Relaxed structures: amorphous Sb35As5Se35Te25

A learned potential made each cell by melting and quenching, and DFT then relaxed it at 0 K.

A cell of the glass, with its volume free (5 As, 35 Sb, 35 Se and 25 Te atoms), relaxed in r2SCAN+rVV10:
100
Lattice="14.7538 0 0 0 14.7538 0 0 0 14.7538" pbc="T T T"
Sb 11.732 1.531 0.086
Te 11.401 4.459 0.399
Sb 14.472 10.246 0.59
Te 8.082 11.67 0.747
Se 1.316 3.894 0.839
Se 8.438 1.06 0.988
Sb 3.25 7.374 1.065
Te 3.861 12.775 1.23
Se 11.716 10.973 1.391
Se 5.6 8.522 1.527
Sb 2.173 1.513 1.57
Se 4.719 2.333 1.637
Te 13.99 14.698 1.616
Se 14.508 7.907 1.932
Te 7.066 4.897 2.116
Sb 14.273 4.747 2.555
Sb 11.346 8.657 2.577
Se 8.682 8.464 2.8
Se 0.493 11.307 2.866
As 9.184 6.106 3.124
Se 10.055 13.684 3.136
Te 5.663 14.535 3.327
Te 3.869 5.388 3.444
Se 3.177 9.359 3.395
Sb 12.511 12.395 3.49
Se 10.96 2.806 3.602
Sb 13.905 2.122 3.815
Se 1.808 1.885 4.166
Sb 0.713 8.86 4.179
Te 5.82 12.003 4.493
Te 1.342 5.717 4.634
Te 7.315 1.772 4.676
Sb 4.805 7.772 4.734
Sb 8.626 11.342 4.874
Sb 9.99 0.722 4.985
Te 12.553 6.276 5.14
Te 11.817 10.155 5.15
Sb 1.872 13.668 5.171
Te 8.407 5.737 5.659
Te 13.882 13.872 6.038
Sb 11.109 4.085 6.115
Se 13.885 3.108 6.323
As 9.604 7.99 6.437
Se 7.755 9.522 6.644
Se 4.98 4.154 6.681
Se 8.658 13.194 6.75
Se 3.226 7.871 6.804
Se 2.772 0.569 6.973
Sb 4.309 10.282 7.228
Te 1.794 11.564 7.253
Sb 6.061 1.948 7.559
Sb 14.135 5.946 7.92
Sb 14.236 1.119 8.012
Sb 2.789 3.908 8.068
Sb 10.834 12.777 8.193
Te 11.435 0.888 8.431
Te 5.687 13.277 8.362
Se 8.151 3.046 8.705
Se 11.823 5.164 8.694
Se 14.078 8.445 8.712
Sb 9.483 7.079 9
Te 6.652 7.157 9.089
Sb 3.052 13.878 9.125
Se 3.203 5.892 9.759
Se 4.321 9.907 9.818
Te 3.987 2.02 9.877
Se 14.663 4 10.014
Te 10.472 9.628 9.969
Te 13.516 12.544 10.238
Sb 6.729 4.625 10.27
Sb 6.51 11.252 10.256
Se 9.45 13.216 10.363
As 12.766 8.383 10.69
Se 1.235 10.447 10.979
As 10.504 3.612 11.051
Sb 11.603 14.401 11.383
Sb 1.888 4.578 11.582
Se 8.888 5.249 11.803
As 13.756 10.469 11.856
Sb 2.595 8.573 12.224
Se 5.635 12.748 12.191
Se 7.158 9.082 12.522
Se 9.84 1.82 12.566
Sb 12.657 4.432 12.579
Se 6.18 2.606 12.763
Te 0.535 6.792 12.866
Se 13.521 2.001 12.953
Sb 9.459 10.253 12.966
Te 2.736 1.001 13.128
Sb 2.387 12.985 13.556
Te 4.626 5.944 13.692
Se 11.17 13.435 13.889
Sb 8.582 13.985 13.877
Te 11.037 8.245 14.087
Sb 8.276 3.277 14.213
Sb 5.651 10.944 14.176
Se 14.64 13.106 14.282
Sb 5.285 0.769 14.38
Se 2.478 9.78 14.533
Sb 7.04 6.983 14.718

A cell of the glass, with its volume free (5 As, 35 Sb, 35 Se and 25 Te atoms), relaxed in r2SCAN+rVV10:
100
Lattice="14.7555 0 0 0 14.7555 0 0 0 14.7555" pbc="T T T"
As 2.364 4.567 0.033
Se 11.032 8.126 0.066
Te 14.648 13.001 0.056
Sb 8.806 6.615 0.227
Te 6.598 4.114 0.266
Sb 12.597 10.832 0.442
Se 5.03 13.108 0.547
Se 11.697 1.083 0.577
Sb 2.157 11.537 1.386
Sb 5.717 8.521 1.529
Sb 12.724 4.723 1.832
Se 1.045 5.481 1.776
Se 7.476 0.924 2.016
Se 1.328 1.273 2.018
Sb 9.867 13.618 2.014
Te 0.409 9.434 2.1
Te 9.864 4.129 2.153
Se 8.127 8.041 2.328
Sb 13.887 14.288 2.598
Te 4.498 6.167 2.778
Sb 6.059 13.633 2.909
Te 11.959 11.867 3.069
Se 8.078 11.985 3.097
Se 12.749 6.924 3.212
Se 4.312 2.545 3.536
Te 4.918 10.302 3.621
Sb 1.496 3.059 3.915
Se 0.782 12.762 3.968
Se 10.64 0.168 4.182
Te 13.129 3.138 4.175
Sb 2.778 7.952 4.174
Sb 8.662 1.814 4.333
Sb 2.823 14.438 4.294
Te 6.917 4.854 4.72
Se 10.11 6.098 5.157
As 4.857 3.449 5.636
Sb 12.682 5.686 5.552
Se 7.128 0.032 5.662
Sb 5.207 8.146 5.742
Te 1.291 6.073 5.778
Se 0.41 9.932 5.823
Se 1.598 1.278 5.948
As 8.303 8.854 6.101
Te 10.834 9.736 6.165
Sb 9.567 12.275 6.291
Te 3.783 12.554 6.257
Te 12.669 13.21 6.681
As 5.829 1.522 6.979
Se 7.358 10.852 7.013
Sb 0.935 12.206 7.043
Te 10.13 2.155 7.217
Sb 8.705 5.178 7.158
Sb 1.057 8.24 7.735
Se 4.072 9.437 7.742
Se 5.133 5.795 7.766
Te 14.358 3.558 8.138
Sb 2.783 4.368 8.079
Se 8.097 7.572 8.119
Se 13.297 7.712 8.262
Sb 3.974 14.71 8.693
Sb 7.891 1.579 8.771
Se 9.818 12.557 9.004
Sb 11.768 10.684 9.074
Sb 11.881 14.347 9.127
Se 6.292 13.505 9.187
Se 0.618 14.722 9.304
Se 1.313 11.017 9.404
Se 10.911 5.645 9.461
Sb 4.705 7.614 9.53
Sb 13.501 5.631 9.827
Te 4.018 2.593 10.07
Te 7.707 4.028 10.197
Te 2.256 6.265 10.202
Sb 5.065 11.655 10.536
Sb 10.436 3.352 10.7
Se 12.845 12.549 10.816
Sb 0.971 2.144 10.858
As 0.934 12.91 10.888
Te 10.108 9.424 11.005
Se 3.434 13.578 11.259
Se 13.173 2.023 11.835
Te 9.568 0.315 11.887
Te 6.22 0.954 12.41
Sb 11.851 7.7 12.359
Te 14.04 9.537 12.44
Se 6.798 11.429 12.416
Sb 5.623 5.393 12.704
Te 7.171 7.717 12.817
Se 0.711 4.617 13.004
Se 10.562 4.423 13.106
Se 1.639 0.913 13.185
Sb 11.913 14.19 13.166
Te 3 10.154 13.803
Sb 7.219 13.512 13.914
Se 3.605 6.532 14.047
Se 10.619 12.041 14.02
Sb 14.4 2.434 14.092
Te 4.542 2.242 14.158
Sb 1.003 8.207 14.304
Sb 9.514 2.468 14.523

A cell of the glass, with its volume free (5 As, 35 Sb, 35 Se and 25 Te atoms), relaxed in r2SCAN+rVV10:
100
Lattice="14.8007 0 0 0 14.8007 0 0 0 14.8007" pbc="T T T"
Se 0.056 14.229 0.07
Te 4.386 7.024 0.39
Sb 7.588 8.343 0.682
Se 1.549 10.467 0.666
Se 12.527 8.416 0.938
Se 8.976 10.647 1.154
Sb 2.266 13.335 1.186
Se 9.203 6.345 1.44
Sb 4.122 9.653 1.445
Sb 8.736 2.739 1.54
Se 2.565 1.076 1.77
Sb 13.404 6.046 1.766
Se 11.405 2.668 1.879
Te 5.531 3.353 1.927
Sb 2.417 5.221 1.888
Te 5.274 12.829 2.437
Se 0.826 7.222 2.521
Se 8.09 0.515 2.802
Te 0.331 3.312 3.085
Sb 4.709 0.989 3.191
Sb 11.47 9.146 3.245
Te 6.437 8.677 3.316
Se 0.668 12.635 3.357
Te 11.267 13.065 3.648
As 8.935 6.394 3.806
Se 9.138 4.062 4.341
Sb 7.464 11.312 4.274
Sb 14.194 0.206 4.417
Te 3.846 5.545 4.366
Se 11.29 6.787 4.399
Te 3.006 9.518 4.438
Sb 9.704 0.346 4.85
Te 13.778 9.372 4.933
As 14.103 4.546 5.161
Sb 2.669 2.689 5.371
Sb 1.702 7.127 5.539
Te 12.49 2.51 5.629
Sb 1.576 11.675 5.61
Sb 6.769 3.583 5.734
As 12.942 12.973 5.715
Te 4.047 13.012 5.813
Te 9.148 9.726 5.946
Se 7.908 13.679 6.041
Sb 5.48 10.618 6.336
Se 1.11 0.488 6.389
Se 1.086 4.243 6.814
Te 6.608 6.087 7.1
Se 4.514 2.45 7.206
Sb 12.213 8.534 7.168
Se 8.284 2.302 7.463
Te 11.704 14.399 7.573
Sb 10.289 3.953 7.688
Se 2.934 7.893 7.799
Sb 9.156 11.867 7.781
Se 13.625 6.464 7.948
Sb 13.724 1.519 8.333
Sb 4.043 5.523 8.356
Sb 3.533 0.036 8.6
Se 13.292 10.492 8.606
Se 6.685 11.647 8.573
Se 9.734 9.391 9.335
Se 11.346 2.41 9.53
Sb 0.52 7.772 9.635
Te 6.262 0.133 9.844
Se 2.334 1.993 9.843
Te 9.549 5.745 9.851
Te 2.674 12.505 10.19
Se 1.298 5.388 10.284
Te 14.399 14.146 10.37
Te 5.328 6.214 10.726
Sb 12.147 5.053 10.756
Sb 11.872 10.203 10.771
Se 5.925 2.415 10.948
Te 11.713 13.614 10.891
Sb 7.777 9.501 11.137
Sb 5.159 12.616 11.408
Te 13.021 7.692 11.729
Se 2.532 8.872 11.694
Sb 8.557 3.211 12.012
Se 8.708 11.767 12.104
Se 14.372 2.562 12.179
Sb 2.92 6.219 12.248
Sb 1.807 1.23 12.252
Se 14.431 11.09 12.445
Se 9.113 8.088 12.851
Se 3.004 3.371 13.336
Te 10.953 4.622 13.377
Se 6.957 4.593 13.538
Sb 0.692 8.933 13.543
Se 4.589 14.058 13.526
Te 5.473 10.342 13.735
Sb 10.328 10.454 13.703
Sb 5.472 2.391 13.796
Te 11.405 13.438 13.771
Te 8.557 1.044 13.929
Se 14.532 5.384 14.294
As 11.931 2.347 14.383
As 14.348 2.989 14.524
Sb 6.654 12.759 14.746
Sb 13.658 11.955 14.789

A cell of the glass, with its volume free (5 As, 35 Sb, 35 Se and 25 Te atoms), relaxed in r2SCAN+rVV10:
100
Lattice="14.8109 0 0 0 14.8109 0 0 0 14.8109" pbc="T T T"
Sb 11.286 0.004 0.534
Se 11.703 2.597 0.514
Te 2.607 14.5 0.844
Sb 4.424 4.44 0.921
Sb 5.846 8.449 1.029
Se 11.845 9.781 1.027
Se 6.073 12.294 0.981
Se 13.216 5.688 1.441
Te 0.865 9.515 1.655
Se 5.535 1.051 2.312
Sb 10.988 6.707 2.322
Te 13.485 14.257 2.335
Sb 8.1 0.949 2.465
Te 8.151 3.823 2.572
Te 3.727 6.8 2.69
Te 1.226 3.346 2.798
Te 9.87 11.964 2.981
Sb 1.827 12.869 3.041
Sb 13.323 10.188 3.125
Sb 7.451 10.353 3.111
Sb 13.624 2.029 3.543
Sb 14.752 6.154 3.515
Se 7.914 7.705 3.531
As 10.557 4.239 3.581
Se 3.818 11.253 3.591
Sb 5.849 6.285 4.495
Se 12.789 7.987 4.491
Te 3.036 0.078 4.683
Te 10.419 1.145 5.216
Se 13.692 4.591 5.339
Sb 9.74 13.106 5.565
Te 3.1 4.075 5.72
Se 7.054 10.584 5.659
Te 9.414 5.155 5.774
As 6.649 12.965 5.772
Te 6.501 1.611 5.899
Sb 3.968 12.507 5.913
Te 14.732 1.016 5.97
Te 1.4 9.879 6.031
Se 12.359 12.868 5.957
Se 4.895 8.074 6.112
As 1.086 7.255 6.347
Sb 12.229 6.051 6.937
Sb 8.671 2.807 7.29
Sb 12.333 0.733 7.41
Sb 3.395 6.392 7.407
Sb 12.393 10.843 7.601
Sb 4.665 2.775 7.733
Se 0.18 11.063 7.905
Te 3.067 0.397 8.239
Te 6.847 5.12 8.357
Sb 7.688 7.964 8.547
Se 5.246 10.853 8.518
Se 8.96 11.178 8.466
Sb 6.886 12.859 8.503
Te 12.128 3.655 8.569
Te 14.644 6.822 8.58
Sb 0.187 3.483 8.828
Se 10.23 7.506 9.005
Se 9.622 14.738 9.245
Se 14.347 0.981 9.765
Se 12.498 12.263 9.773
Se 3.562 8.206 9.899
Se 6.52 1.716 10.098
Se 3.769 4.398 10.45
As 1.442 9.214 10.518
Sb 9.96 12.405 10.566
Sb 12.7 9.328 10.903
Te 3.446 0.211 11.006
Sb 5.005 10.301 11.087
Se 2.453 11.347 11.111
Sb 6.323 4.069 11.203
Te 6.962 7.985 11.224
Se 0.302 4.236 11.31
Sb 8.707 0.901 11.492
Te 9.792 3.489 11.519
Sb 10.084 7.087 11.63
Se 12.688 6.764 11.658
Te 6.773 12.492 11.936
Sb 13.286 2.057 11.963
Sb 0.905 13.934 11.994
Se 10.473 9.637 12.233
Sb 2.664 2.963 12.407
Se 1.14 7.656 12.354
Sb 3.625 6.848 12.581
Te 11.769 14.346 12.569
Se 14.032 10.585 12.74
Se 5.234 2.753 13.534
Se 0.299 1.111 13.605
Se 2.383 12.717 13.784
Te 3.909 9.36 13.995
Se 2.311 5.155 14.336
As 7.915 11.847 14.351
Sb 9.382 3.616 14.482
Te 6.393 6.024 14.466
Sb 13.816 8.605 14.482
Se 10.16 6.095 14.625
Se 8.257 0.515 14.711
Se 8.118 9.501 14.693
Sb 5.543 14.743 14.756

A cell of the glass, with its volume free (5 As, 35 Sb, 35 Se and 25 Te atoms), relaxed in r2SCAN+rVV10:
100
Lattice="14.8093 0 0 0 14.8093 0 0 0 14.8093" pbc="T T T"
As 5.768 12.44 0.178
Sb 14.52 13.636 0.176
Te 7.453 3.284 0.356
Sb 7.262 9.149 0.501
Sb 13.91 6.588 0.714
As 10.085 6.683 0.732
Se 6.017 14.778 0.717
Te 4.731 3.46 0.789
Sb 1.296 10.115 0.917
Sb 11.95 10.394 1.118
Sb 10.473 0.297 1.448
Te 7.639 11.604 1.892
Se 2.288 0.418 1.992
Sb 2.637 6.325 2.03
Se 14.504 11.862 2.128
Se 8.241 7.43 2.237
Se 12.89 0.766 2.251
Se 11.804 7.082 2.326
Te 3.697 11.105 2.306
Sb 12.408 3.378 2.523
Se 4.762 7.79 2.465
Se 0.07 4.086 2.733
Se 9.342 2.045 3.089
Sb 5.963 5.57 3.117
Te 0.697 8.137 3.069
Sb 4.314 14.08 3.198
Se 9.695 10.184 4.011
Sb 8.334 14.724 4.305
Te 5.558 1.595 4.449
Se 3.698 4.795 4.519
Se 10.735 13.549 4.75
Sb 2.263 10.733 4.765
Se 13.286 10.661 4.969
Se 12.032 3.603 5.066
Sb 7.38 9.633 5.132
Sb 14.368 4.674 5.392
Se 7.059 6.327 5.383
Te 2.582 13.615 5.471
Te 6.473 12.372 5.595
Se 1.045 2.588 6.012
Te 11.536 7.566 6.216
Se 3.883 9.511 6.347
Sb 10.991 10.401 6.311
Te 14.092 14.096 6.376
Sb 11.451 0.455 6.554
Sb 4.751 5.892 6.607
Se 8.446 0.983 6.657
Sb 4.164 1.318 6.878
Sb 14.738 10.912 7.128
Se 0.588 8.148 7.157
Se 8.333 9.567 7.534
Sb 4.457 11.995 7.575
Se 9.662 4.071 7.728
As 14.64 1.484 7.773
Te 5.984 3.552 7.831
Sb 9.097 6.819 7.778
Se 13.441 4.883 8.245
Sb 7.961 13.657 8.157
Se 10.859 13.328 8.258
Se 5.325 14.522 8.574
Sb 13.12 7.702 8.678
Se 12.835 10.475 8.899
Te 2.526 5.011 9.004
Sb 2.259 8.267 9.228
Te 1.897 0.964 9.367
Te 6.202 7.026 9.386
Se 6.166 10.99 9.404
Sb 11.235 4.433 9.632
Se 1.904 10.988 9.743
Se 8.661 0.609 10.134
Te 10.383 7.189 10.313
Sb 5.138 4.486 10.449
Se 13.883 13.187 10.458
Te 9.795 11.14 10.823
Sb 10.717 13.737 10.872
Sb 0.462 5.07 10.955
Se 0.4 7.728 11.042
Te 12.987 1.952 11.159
Se 8.019 3.745 11.282
As 0.085 11.153 11.318
Sb 4.977 11.943 11.475
Se 4.81 1.673 11.63
Sb 0.395 0.286 11.672
Sb 6.668 8.498 11.742
Sb 7.208 1.386 12.35
Se 4.379 9.549 12.401
Sb 2.609 4.559 12.876
Te 7.468 12.114 12.895
Te 12.383 5.425 13.224
As 8.13 5.069 13.289
Te 1.647 12.189 13.299
Te 5.853 6.357 13.45
Sb 12.817 2.692 13.888
Te 13.539 9.046 14.041
Se 10.322 1.85 14.118
Se 1.293 2.754 14.102
Te 2.094 7.085 14.13
Te 9.935 9.005 14.105
Te 12 12.588 14.087
Sb 3.555 1.013 14.553

A cell of the glass, with its volume free (5 As, 35 Sb, 35 Se and 25 Te atoms), relaxed in r2SCAN+rVV10:
100
Lattice="14.7671 0 0 0 14.7671 0 0 0 14.7671" pbc="T T T"
Sb 0.586 6.049 0.033
Se 5.945 9.573 0.272
Sb 8.107 7.735 0.447
Se 10.12 5.72 0.546
Te 14.215 12.538 0.531
Sb 1.243 10.052 0.666
Sb 4.859 12.687 0.815
Sb 4.085 4.563 1.201
Se 5.533 0.427 1.29
Se 1.72 3.476 1.412
Se 2.441 7.588 1.646
Te 10.823 1.406 1.745
Sb 11.946 7.789 1.947
Sb 8.325 14.188 2.043
Se 13.735 5.722 2.083
Se 7.024 6.516 2.541
Te 10.852 12.508 2.463
Se 2.786 12.738 2.532
Sb 3.651 1.103 2.986
Te 6.592 11.858 2.953
Te 13.926 9.668 3.112
Te 9.712 9.951 3.06
Se 5.128 3.28 3.205
Sb 5.233 8.329 3.325
Sb 9.517 3.064 3.61
Sb 0.822 7.434 3.738
Sb 13.531 2.618 4.098
Te 11.339 6.509 4.467
Sb 4.249 12.423 4.711
Se 7.966 1.35 4.873
Te 8.694 7.585 4.889
Se 0.277 0.762 5.042
Se 4.366 6.435 4.979
Te 2.541 9.407 5.202
Se 4.459 0.191 5.312
As 14.26 4.842 5.434
Se 11.283 2.615 5.526
Se 6.467 9.362 5.46
Sb 11.802 9.571 5.474
Sb 10.003 14.599 5.553
Te 1.179 11.702 5.904
Se 8.312 12.515 5.999
Te 1.895 4.018 6.15
Se 12.182 11.977 6.69
Sb 4.763 7.967 7.046
Te 13.905 8.169 7.004
Se 9.597 9.041 7
Sb 7.264 4.193 7.089
Sb 1.165 1.339 7.52
Se 4.928 3.065 7.531
Se 5.257 11.835 7.866
Sb 13.529 4.806 8.021
Te 10.79 5.506 8.028
Te 2.244 6.096 8.037
Sb 9.917 12.042 7.982
Sb 6.452 14.167 8.122
Se 10.09 14.734 8.137
Sb 0.104 10.657 8.346
Te 13.321 2.013 8.352
Te 6.795 6.491 8.632
Sb 11.546 8.14 8.958
As 7.887 2.485 9.138
Se 2.355 9.513 9.181
Te 0.627 13.584 9.28
Se 4.287 0.068 9.477
Sb 4.452 4.5 9.676
As 3.902 12.477 9.767
Sb 10.349 2.953 10.178
Sb 12.75 13.961 10.271
Se 7.545 13.33 10.426
Te 2.273 2.618 10.474
Sb 0.604 4.98 10.738
Se 13.377 7.209 10.657
Se 6.728 3.454 10.975
Te 6.551 9.786 11.072
Se 9.723 8.124 11.159
Te 12.693 11.228 11.201
Sb 1.151 9.029 11.527
As 5.709 12.232 11.539
Sb 9.829 10.648 11.748
Se 9.664 4.9 11.778
Se 9.824 1.072 12.023
Te 2.599 6.601 12.062
Se 13.617 0.291 12.475
Sb 11.705 6.514 12.612
Sb 7.263 1.137 12.716
Sb 0.545 13.055 12.705
Te 13.64 4.228 13.071
As 5.295 8.406 13.081
Se 2.654 10.5 13.162
Se 6.759 6.485 13.357
Sb 1.976 2.372 13.575
Se 4.395 3.297 13.638
Te 2.869 14.43 13.613
Sb 10.187 3.3 14.127
Te 13.967 8.553 14.107
Se 10.478 10.146 14.227
Te 8.013 13.283 14.177
Sb 11.399 12.583 14.416
Se 7.678 2.925 14.608
